Relaxed structures: Mo0.5W0.5Se2 on PtSTe

In the stack, the two sheets are strained by up to about 3% to share a cell.

The stack (Mo8Pt13S13Se32Te13W8), relaxed in r2SCAN+rVV10:
87
Lattice="13.3865 0 0 -6.6927 11.5927 0 0 0 23.6802" pbc="T T F"
S 7.723 0.296 6.977
S 4.121 1.189 6.978
S 0.516 2.081 6.977
S 10.297 2.973 6.978
S 6.694 3.864 6.977
S 3.09 4.756 6.978
S -0.514 5.651 6.977
S 9.268 6.541 6.978
S 5.664 7.43 6.979
S 2.058 8.323 6.976
S -1.542 9.214 6.976
S -5.148 10.105 6.977
S 4.633 10.998 6.977
Pt 9.78 0.892 8.204
Pt 6.179 1.783 8.205
Pt 2.576 2.675 8.204
Pt -1.029 3.569 8.203
Pt 8.753 4.46 8.206
Pt 5.15 5.351 8.207
Pt 1.546 6.244 8.204
Pt -2.058 7.135 8.204
Pt 7.724 8.025 8.207
Pt 4.118 8.917 8.205
Pt 0.515 9.809 8.204
Pt -3.087 10.699 8.203
Pt -6.693 11.592 8.202
Te 2.061 0.589 9.671
Te 11.84 1.49 9.67
Te 8.238 2.381 9.68
Te 4.638 3.266 9.68
Te 1.036 4.164 9.674
Te -2.572 5.06 9.678
Te 7.208 5.945 9.684
Te 3.604 6.836 9.682
Te 0.002 7.73 9.682
Te -3.604 8.618 9.681
Te 6.172 9.51 9.676
Te 2.57 10.405 9.68
Te -1.028 11.292 9.682
Se 1.984 1.143 13.38
Se 5.327 1.14 13.363
Se 8.68 1.132 13.368
Se 12.024 1.131 13.378
Se 0.304 4.033 13.378
Se 3.65 4.038 13.366
Se 7.004 4.034 13.364
Se 10.345 4.026 13.367
Se -1.366 6.931 13.365
Se 1.979 6.931 13.362
Se 5.335 6.934 13.365
Se 8.676 6.931 13.361
Se -3.032 9.837 13.368
Se 0.309 9.829 13.359
Se 3.665 9.828 13.369
Se 7.009 9.832 13.371
Mo 0.306 0.166 15.024
W 3.664 0.175 15.019
Mo 6.997 0.166 15.014
W 10.356 0.171 15.02
Mo -1.371 3.064 15.023
W 1.988 3.074 15.022
Mo 5.323 3.067 15.015
W 8.681 3.069 15.016
Mo -3.043 5.962 15.015
W 0.314 5.971 15.016
Mo 3.651 5.965 15.015
W 7.01 5.969 15.014
Mo -4.712 8.861 15.017
W -1.357 8.868 15.014
Mo 1.978 8.861 15.014
W 5.339 8.867 15.018
Se 1.986 1.138 16.668
Se 5.329 1.136 16.667
Se 8.677 1.136 16.664
Se 12.02 1.134 16.672
Se 0.311 4.037 16.667
Se 3.655 4.034 16.667
Se 7.005 4.035 16.663
Se 10.346 4.033 16.668
Se -1.362 6.934 16.663
Se 1.981 6.932 16.666
Se 5.333 6.933 16.663
Se 8.675 6.931 16.666
Se -3.033 9.832 16.664
Se 0.308 9.829 16.665
Se 3.659 9.83 16.665
Se 7.003 9.828 16.669
